Relaxed surfaces of Li3V4O12 (P-1)

Miller indices refer to the conventional cell with roughly a = 5.0 Å, b = 5.0 Å, c = 18.0 Å, alpha = 90.4°, beta = 91.4°, gamma = 119.7°. A slab's termination, or an adsorbate's site, needn't be the most stable one. Unless it was free, the lattice is the bulk crystal's, which may come from another functional.

A (001) slab (12 Li, 48 O and 16 V atoms), relaxed in r2SCAN+rVV10 with the first 40 atoms held:
76
Lattice="4.9041 0 0 -2.4376 4.2609 0 0 0 49.8549" pbc="T T F"
O 1.364 2.061 15.281
O 1.561 2.498 16.619
O -0.561 4.106 16.992
O -0.853 1.505 17.075
V 2.515 1.211 17.687
V -0.089 2.78 18.326
O 0.991 1.59 18.977
O 3.355 2.665 19.146
O 0.653 4.244 19.07
Li 4.881 0.009 20
Li 2.45 1.412 20.627
O -0.623 1.396 21.551
O 1.571 3.002 21.558
O -0.91 4.109 21.555
V 0.011 2.836 22.258
V 0.001 0.001 22.979
O 0.64 1.436 23.684
O -1.514 2.988 23.682
O 0.906 4.093 23.682
Li 2.46 1.421 24.62
Li 0.006 2.84 25.235
O 1.56 0.168 26.173
O 3.98 1.272 26.173
O 1.826 2.825 26.171
V 2.465 4.26 26.876
V 2.455 1.425 27.597
O 3.377 0.152 28.3
O 0.895 1.259 28.297
O 3.089 2.865 28.304
Li 0.017 2.849 29.228
Li -2.415 4.252 29.855
O -0.889 1.596 30.709
O 1.814 0.017 30.785
O 1.476 2.671 30.878
V 2.555 1.481 31.529
V -0.049 3.05 32.168
O 3.32 2.756 32.78
O 3.027 0.155 32.863
O 0.906 1.763 33.235
O 1.102 2.2 34.574
Li 0.47 3.137 7.73
O 2.019 0.455 8.224
O -0.446 1.574 8.223
O 2.282 3.136 8.22
V 0.462 0.299 8.92
V 2.919 1.725 9.618
O 3.832 0.449 10.336
O 1.361 1.569 10.334
O -1.343 3.158 10.341
Li 0.481 3.15 11.286
Li 0.485 0.291 11.892
O 2.274 0.315 12.829
O -0.428 1.893 12.752
O 1.936 2.97 12.922
V 3.015 1.779 13.571
V 0.411 3.348 14.214
O -1.125 3.055 14.823
O 3.485 0.455 14.907
O -1.019 3.806 34.948
O 3.591 1.206 35.032
V 2.055 0.913 35.641
V -0.549 2.482 36.284
O 0.531 1.291 36.933
O 0.193 3.946 37.026
O 2.895 2.368 37.103
Li 1.981 3.97 37.963
Li 1.986 1.111 38.569
O 3.81 1.103 39.514
O 1.105 2.692 39.521
O -1.365 3.812 39.519
V -0.453 2.536 40.236
V 2.004 3.962 40.935
O 0.184 1.125 41.635
O 2.913 2.687 41.632
O 0.447 3.806 41.631
Li 1.996 1.123 42.125
